Relaxed structures from a DFT study of N on O's site in amorphous In-Ga-Zn oxide (In:Ga:Zn = 5:1:3)

They can include metastable forms and reference structures, such as a clean host or a free molecule. Learned potentials proposed many of the starting structures, and made any amorphous part.

A periodic cell (Ga8In40NO95Zn24, charge -1), relaxed in HSE06:
168
Lattice="12.9703 0 0 0 12.9703 0 0 0 12.9703" pbc="T T T"
Zn 12.84 1.05 0.116
Ga 4.858 8.313 0.089
O 11.761 9.559 0.072
O 7.794 0.927 0.207
In 3.721 5.012 0.17
O 10.806 3.585 0.288
O 3.391 2.877 0.353
O 3.493 9.473 0.381
O 12.747 12.143 0.562
In 9.274 2.235 0.802
In 6.284 2.783 0.766
O 5.567 11.938 0.764
O 9.158 11.234 0.927
O 5.674 4.814 1.042
O 0.972 7.787 1.024
O 9.712 8.033 1.258
O 0.602 2.601 1.365
In 7.457 12.286 1.508
In 7.185 6.18 1.591
O 5.776 7.805 1.641
In 11.015 12.114 1.62
Zn 12.091 3.769 1.807
O 12.25 5.729 1.76
O 10.604 1.096 1.877
O 9.173 5.499 1.881
In 12.756 9.36 1.907
O 2.689 0.504 2.222
O 3.054 5.048 2.225
O 5.377 1.686 2.271
In 2.591 2.654 2.269
O 7.928 2.934 2.316
Zn 3.035 9.438 2.262
In 9.188 9.673 2.379
In 4.531 12.578 2.408
O 1.399 10.4 2.513
In 1.232 6.381 2.633
In 10.6 6.844 2.839
O 7.363 10.486 2.942
O 11.099 10.465 2.871
O 2.883 7.635 3.177
Zn 5.853 9.222 3.193
In 1.369 12.278 3.216
O 8.017 0.185 3.334
In 4.618 6.096 3.287
O 4.361 10.543 3.28
O 12.41 7.88 3.427
O 11.138 3.366 3.518
In 9.106 4.202 3.571
O 6.727 5.75 3.614
O 12.414 12.822 3.58
Zn 11.242 1.461 3.752
In 6.814 1.831 3.826
O 9.151 8.193 3.824
O 0.862 4.838 4.008
O 2.78 2.725 4.341
O 5.263 12.935 4.339
O 5.25 7.878 4.541
O 10.224 5.709 4.62
Zn 12.025 4.692 4.686
In 7.853 11.731 4.776
O 8.305 3.005 5.01
O 2.528 12.373 4.996
Ga 2.249 4.354 5.111
In 11.572 11.684 5.14
O 3.72 5.499 5.16
Zn 6.887 6.967 5.2
In 3.146 7.88 5.219
Ga 12.717 8.432 5.197
O 0.128 10.218 5.269
In 3.829 1.216 5.38
O 9.675 10.762 5.409
In 4.615 11.174 5.385
Ga 9.476 8.908 5.456
O 10.839 0.8 5.589
O 5.756 2.267 5.635
O 1.107 7.334 5.676
O 6.575 10.425 5.682
O 11.065 8.205 6.083
O 3.15 9.832 6.091
Zn 9.358 1.928 6.341
Zn 6.975 3.785 6.279
O 8.066 8.122 6.416
O 8.177 0.042 6.467
O 12.127 5.197 6.528
In 1.566 11.29 6.506
O 6.52 5.612 6.675
O 1.748 4.37 6.918
In 10.477 6.351 6.856
O 12.694 12.143 6.997
O 5.051 12.503 7.041
O 2.94 1.241 7.185
O 3.365 7.26 7.205
Ga 7.092 9.561 7.241
In 6.509 1.005 7.259
In 4.509 5.603 7.335
Zn 11.819 1.011 7.379
O 7.849 2.583 7.581
In 1.336 6.453 7.641
Zn 9.239 12.035 7.717
O 10.676 2.726 7.823
Zn 2.61 2.92 7.995
O 4.46 3.713 8.03
In 12.492 3.81 7.99
O 9.176 5.346 8.031
In 3.363 9.164 8.132
O 5.544 9.419 8.119
O 8.572 10.313 8.133
O 0.412 1.989 8.227
O 1.214 8.524 8.257
O 2.659 11.321 8.371
In 7.349 6.118 8.631
In 3.893 0.126 8.695
O 10.678 12.818 8.696
Zn 12.247 11.56 8.784
O 10.974 7.532 8.881
In 9.027 3.365 9.131
O 12.818 5.546 9.086
O 5.376 6.683 9.134
O 5.856 1.123 9.265
O 2.496 5.692 9.412
In 9.647 9.042 9.367
O 7.84 7.901 9.577
In 5.221 3.119 9.836
O 7.142 4.288 9.776
In 12.931 8.475 9.831
O 11.556 10.036 9.772
O 3.132 1.827 9.866
Zn 5.569 8.62 9.863
Zn 11.051 6.011 10.018
In 0.738 1.37 10.201
O 3.623 9.196 10.173
O 0.588 12.146 10.165
O 8.894 1.504 10.275
Zn 4.018 6.254 10.434
Ga 10.458 0.522 10.478
In 2.417 10.926 10.486
O 10.184 4.418 10.617
Ga 1.144 5.342 10.599
O 0.472 3.593 10.796
O 3.981 12.216 11.016
In 7.148 0.763 11.085
O 0.577 7.066 11.195
O 7.17 11.7 11.223
N 11.868 1.373 11.314
O 4.8 4.606 11.273
Zn 11.534 3.235 11.387
O 1.015 9.73 11.368
Zn 7.656 8.048 11.536
O 9.275 9.155 11.502
O 10.418 11.956 11.475
Zn 6.724 4.858 11.642
In 12.355 11.133 11.715
O 5.585 1.964 11.823
O 6.004 9.072 11.801
In 3.632 1.205 11.898
Zn 5.448 11.105 11.937
Zn 8.823 11.058 11.912
O 10.938 6.651 12.04
O 1.618 1.183 12.105
O 3.813 6.988 12.284
Zn 2.065 8.332 12.395
O 1.651 5.136 12.516
O 7.728 6.381 12.461
Zn 1.401 3.195 12.58
O 7.981 3.641 12.619
Ga 10.495 8.347 12.626
In 9.529 5.153 12.664
Zn 12.899 6.412 12.961
